Relaxed structures from a DFT study of RuO2 adsorbed on Ru(0001) precovered with 5.9 N per nm²

They can include metastable forms and reference structures, such as a clean host or a free molecule. Learned potentials proposed many of the starting structures, and made any amorphous part.

A slab (N6O2Ru65), relaxed in rev-vdW-DF2 with the first 32 atoms held:
73
Lattice="10.8425 0 0 -5.4212 9.3898 0 0 0 22.5" pbc="T T F"
Ru 0 1.565 6
Ru 2.711 1.565 6
Ru 5.421 1.565 6
Ru 8.132 1.565 6
Ru -1.355 3.912 6
Ru 1.355 3.912 6
Ru 4.066 3.912 6
Ru 6.777 3.912 6
Ru -2.711 6.26 6
Ru 0 6.26 6
Ru 2.711 6.26 6
Ru 5.421 6.26 6
Ru -4.066 8.607 6
Ru -1.355 8.607 6
Ru 1.355 8.607 6
Ru 4.066 8.607 6
Ru 1.355 0.783 8.138
Ru 4.066 0.783 8.138
Ru 6.777 0.783 8.138
Ru 9.487 0.783 8.138
Ru 0 3.13 8.138
Ru 2.711 3.13 8.138
Ru 5.421 3.13 8.138
Ru 8.132 3.13 8.138
Ru -1.355 5.477 8.138
Ru 1.355 5.477 8.138
Ru 4.066 5.477 8.138
Ru 6.777 5.477 8.138
Ru -2.711 7.825 8.138
Ru 0 7.825 8.138
Ru 2.711 7.825 8.138
Ru 5.421 7.825 8.138
Ru 8.145 1.553 10.248
Ru 1.364 3.906 10.229
Ru 5.428 6.243 10.249
Ru 5.428 1.545 10.274
Ru 0.007 1.563 10.292
Ru 2.732 1.569 10.261
Ru -1.354 3.926 10.274
Ru 4.043 3.907 10.294
Ru 6.777 3.92 10.31
Ru -2.714 6.247 10.258
Ru 0.007 6.25 10.287
Ru 2.717 6.242 10.296
Ru -4.065 8.584 10.288
Ru -1.361 8.631 10.267
Ru 1.362 8.624 10.27
Ru 4.069 8.62 10.281
Ru 0.031 7.835 12.332
Ru 1.316 0.713 12.394
Ru 9.58 0.769 12.388
Ru -0.044 3.156 12.383
Ru 5.402 3.17 12.4
Ru 8.167 3.17 12.384
Ru -1.331 5.458 12.399
Ru 4.048 5.454 12.398
Ru 1.342 5.551 12.446
Ru 2.705 7.838 12.365
Ru -2.674 7.866 12.377
Ru 5.399 7.894 12.381
Ru 4.067 0.748 12.454
Ru 6.803 0.765 12.458
Ru 2.702 3.163 12.482
Ru 6.771 5.451 12.469
N 2.632 1.475 13.512
N 8.267 1.614 13.469
N 5.441 1.658 13.505
N 1.256 3.943 13.502
N -2.629 6.305 13.472
N 5.327 6.313 13.48
O 2.648 7.84 14.41
Ru 1.032 7.09 14.521
O -0.079 6.545 15.648

A slab (N6O2Ru65), relaxed in rev-vdW-DF2 with the first 32 atoms held:
73
Lattice="10.8425 0 0 -5.4212 9.3898 0 0 0 22.5" pbc="T T F"
Ru 0 1.565 6
Ru 2.711 1.565 6
Ru 5.421 1.565 6
Ru 8.132 1.565 6
Ru -1.355 3.912 6
Ru 1.355 3.912 6
Ru 4.066 3.912 6
Ru 6.777 3.912 6
Ru -2.711 6.26 6
Ru 0 6.26 6
Ru 2.711 6.26 6
Ru 5.421 6.26 6
Ru -4.066 8.607 6
Ru -1.355 8.607 6
Ru 1.355 8.607 6
Ru 4.066 8.607 6
Ru 1.355 0.783 8.138
Ru 4.066 0.783 8.138
Ru 6.777 0.783 8.138
Ru 9.487 0.783 8.138
Ru 0 3.13 8.138
Ru 2.711 3.13 8.138
Ru 5.421 3.13 8.138
Ru 8.132 3.13 8.138
Ru -1.355 5.477 8.138
Ru 1.355 5.477 8.138
Ru 4.066 5.477 8.138
Ru 6.777 5.477 8.138
Ru -2.711 7.825 8.138
Ru 0 7.825 8.138
Ru 2.711 7.825 8.138
Ru 5.421 7.825 8.138
Ru 2.708 1.562 10.246
Ru 8.141 1.568 10.227
Ru -4.05 8.605 10.247
Ru -0.006 1.568 10.286
Ru 5.433 1.571 10.277
Ru -1.365 3.905 10.303
Ru 1.353 3.921 10.256
Ru 4.058 3.917 10.292
Ru 6.776 3.902 10.258
Ru 0.013 6.244 10.3
Ru -2.711 6.277 10.259
Ru 2.703 6.255 10.259
Ru 5.444 6.256 10.305
Ru -1.362 8.603 10.284
Ru 1.358 8.602 10.287
Ru 4.056 8.609 10.283
Ru 6.738 0.722 12.445
Ru 1.359 0.819 12.368
Ru 4.108 0.818 12.351
Ru 9.515 0.755 12.382
Ru 2.748 3.046 12.395
Ru -0.027 3.109 12.391
Ru 5.329 3.121 12.414
Ru -1.317 5.452 12.388
Ru 4.119 5.492 12.393
Ru -0.005 7.823 12.376
Ru 5.387 7.832 12.387
Ru -2.693 7.852 12.45
Ru 2.723 7.858 12.378
Ru 8.135 3.106 12.464
Ru 1.339 5.474 12.465
Ru 6.771 5.469 12.451
N 8.199 1.461 13.5
N 1.355 3.792 13.477
N 6.65 3.879 13.519
N -2.593 6.239 13.507
N 2.801 6.323 13.479
N -4.149 8.678 13.473
O -0.01 7.901 14.42
Ru 5.269 0.289 14.521
O 5.225 1.516 15.658

A slab (N6O2Ru65), relaxed in rev-vdW-DF2 with the first 32 atoms held:
73
Lattice="10.8425 0 0 -5.4212 9.3898 0 0 0 22.5" pbc="T T F"
Ru 0 1.565 6
Ru 2.711 1.565 6
Ru 5.421 1.565 6
Ru 8.132 1.565 6
Ru -1.355 3.912 6
Ru 1.355 3.912 6
Ru 4.066 3.912 6
Ru 6.777 3.912 6
Ru -2.711 6.26 6
Ru 0 6.26 6
Ru 2.711 6.26 6
Ru 5.421 6.26 6
Ru -4.066 8.607 6
Ru -1.355 8.607 6
Ru 1.355 8.607 6
Ru 4.066 8.607 6
Ru 1.355 0.783 8.138
Ru 4.066 0.783 8.138
Ru 6.777 0.783 8.138
Ru 9.487 0.783 8.138
Ru 0 3.13 8.138
Ru 2.711 3.13 8.138
Ru 5.421 3.13 8.138
Ru 8.132 3.13 8.138
Ru -1.355 5.477 8.138
Ru 1.355 5.477 8.138
Ru 4.066 5.477 8.138
Ru 6.777 5.477 8.138
Ru -2.711 7.825 8.138
Ru 0 7.825 8.138
Ru 2.711 7.825 8.138
Ru 5.421 7.825 8.138
Ru 2.708 1.566 10.23
Ru 4.059 8.612 10.248
Ru 0.001 1.566 10.29
Ru 5.406 1.576 10.284
Ru 8.155 1.561 10.259
Ru -1.372 3.916 10.287
Ru 1.356 3.92 10.261
Ru 4.059 3.893 10.303
Ru 6.763 3.917 10.252
Ru 0.018 6.244 10.291
Ru -2.725 6.26 10.255
Ru 2.696 6.273 10.27
Ru 5.429 6.25 10.312
Ru -4.054 8.597 10.271
Ru -1.357 8.614 10.3
Ru 1.373 8.594 10.27
Ru 6.759 0.762 12.329
Ru 1.353 0.726 12.38
Ru 4.135 0.754 12.448
Ru 9.51 0.859 12.387
Ru -0.086 3.117 12.395
Ru 5.392 3.118 12.415
Ru 8.172 3.06 12.385
Ru 4.092 5.441 12.397
Ru -1.311 5.472 12.38
Ru 1.33 5.468 12.444
Ru 0.037 7.815 12.37
Ru 5.48 7.832 12.387
Ru -2.72 7.852 12.385
Ru 2.733 3.101 12.481
Ru 6.757 5.493 12.466
Ru 2.714 7.872 12.46
N 2.688 1.443 13.503
N 6.779 3.821 13.479
N 1.234 3.868 13.515
N 2.787 6.231 13.491
N -2.617 6.315 13.479
N 4.187 8.693 13.477
O 0.08 7.874 14.42
Ru 5.617 0.261 14.52
O 5.676 1.497 15.646

A slab (N6O2Ru65), relaxed in rev-vdW-DF2 with the first 32 atoms held:
73
Lattice="10.8425 0 0 -5.4212 9.3898 0 0 0 22.5" pbc="T T F"
Ru 0 1.565 6
Ru 2.711 1.565 6
Ru 5.421 1.565 6
Ru 8.132 1.565 6
Ru -1.355 3.912 6
Ru 1.355 3.912 6
Ru 4.066 3.912 6
Ru 6.777 3.912 6
Ru -2.711 6.26 6
Ru 0 6.26 6
Ru 2.711 6.26 6
Ru 5.421 6.26 6
Ru -4.066 8.607 6
Ru -1.355 8.607 6
Ru 1.355 8.607 6
Ru 4.066 8.607 6
Ru 1.355 0.783 8.138
Ru 4.066 0.783 8.138
Ru 6.777 0.783 8.138
Ru 9.487 0.783 8.138
Ru 0 3.13 8.138
Ru 2.711 3.13 8.138
Ru 5.421 3.13 8.138
Ru 8.132 3.13 8.138
Ru -1.355 5.477 8.138
Ru 1.355 5.477 8.138
Ru 4.066 5.477 8.138
Ru 6.777 5.477 8.138
Ru -2.711 7.825 8.138
Ru 0 7.825 8.138
Ru 2.711 7.825 8.138
Ru 5.421 7.825 8.138
Ru -2.707 6.238 10.247
Ru -1.378 8.634 10.239
Ru 8.122 1.544 10.279
Ru -0.011 1.562 10.266
Ru 2.709 1.568 10.291
Ru 5.43 1.553 10.257
Ru -1.336 3.904 10.298
Ru 1.343 3.924 10.265
Ru 4.068 3.919 10.267
Ru 6.778 3.924 10.306
Ru -0.005 6.226 10.284
Ru 2.709 6.248 10.283
Ru 5.431 6.247 10.251
Ru -4.064 8.586 10.281
Ru 1.357 8.639 10.267
Ru 4.06 8.641 10.298
Ru -0.026 7.834 12.281
Ru 1.413 0.704 12.397
Ru 3.981 0.77 12.396
Ru 2.76 3.154 12.383
Ru 5.392 3.157 12.387
Ru 8.145 3.153 12.404
Ru 4.085 5.441 12.377
Ru -1.32 5.45 12.408
Ru 2.721 7.809 12.359
Ru -2.668 7.89 12.376
Ru 5.4 7.857 12.371
Ru 6.744 0.721 12.548
Ru 9.496 0.759 12.467
Ru 0.013 3.157 12.485
Ru 6.792 5.458 12.468
Ru 1.36 5.573 12.501
N 0.105 1.464 13.517
N 5.265 1.662 13.501
N 8.138 1.665 13.536
N 1.464 3.924 13.512
N -2.599 6.298 13.484
N 5.367 6.306 13.481
O 2.385 6.693 14.024
Ru 1.092 8.044 14.417
O 0.54 8.944 15.717

A slab (N6O2Ru65), relaxed in rev-vdW-DF2 with the first 32 atoms held:
73
Lattice="10.8425 0 0 -5.4212 9.3898 0 0 0 22.5" pbc="T T F"
Ru 0 1.565 6
Ru 2.711 1.565 6
Ru 5.421 1.565 6
Ru 8.132 1.565 6
Ru -1.355 3.912 6
Ru 1.355 3.912 6
Ru 4.066 3.912 6
Ru 6.777 3.912 6
Ru -2.711 6.26 6
Ru 0 6.26 6
Ru 2.711 6.26 6
Ru 5.421 6.26 6
Ru -4.066 8.607 6
Ru -1.355 8.607 6
Ru 1.355 8.607 6
Ru 4.066 8.607 6
Ru 1.355 0.783 8.138
Ru 4.066 0.783 8.138
Ru 6.777 0.783 8.138
Ru 9.487 0.783 8.138
Ru 0 3.13 8.138
Ru 2.711 3.13 8.138
Ru 5.421 3.13 8.138
Ru 8.132 3.13 8.138
Ru -1.355 5.477 8.138
Ru 1.355 5.477 8.138
Ru 4.066 5.477 8.138
Ru 6.777 5.477 8.138
Ru -2.711 7.825 8.138
Ru 0 7.825 8.138
Ru 2.711 7.825 8.138
Ru 5.421 7.825 8.138
Ru 8.131 1.558 10.245
Ru 1.357 3.926 10.241
Ru 0.007 6.264 10.248
Ru 0.007 1.546 10.287
Ru 5.443 1.539 10.254
Ru 2.7 1.575 10.299
Ru -1.357 3.923 10.29
Ru 4.035 3.926 10.297
Ru 6.805 3.907 10.275
Ru 2.709 6.24 10.292
Ru -2.727 6.262 10.292
Ru 5.417 6.255 10.251
Ru -4.086 8.616 10.259
Ru -1.336 8.611 10.284
Ru 1.354 8.625 10.296
Ru 4.075 8.6 10.285
Ru 2.712 7.818 12.321
Ru 1.315 0.778 12.439
Ru 4.078 0.754 12.396
Ru 9.525 0.762 12.389
Ru -0.024 3.096 12.388
Ru 5.425 3.157 12.357
Ru 8.171 3.198 12.399
Ru 4.029 5.448 12.407
Ru 6.82 5.401 12.393
Ru -1.441 5.483 12.398
Ru -2.67 7.826 12.378
Ru -0.007 7.865 12.391
Ru 6.777 0.739 12.485
Ru 2.717 3.153 12.485
Ru 1.376 5.504 12.464
Ru 5.379 7.826 12.456
N 8.26 1.595 13.482
N 1.242 3.884 13.529
N 5.407 6.149 13.483
N -0.105 6.343 13.489
N -4.007 8.568 13.492
N 5.423 1.607 13.622
O 2.783 1.566 13.864
Ru 4.212 2.765 14.617
O 4.445 3.615 16.024
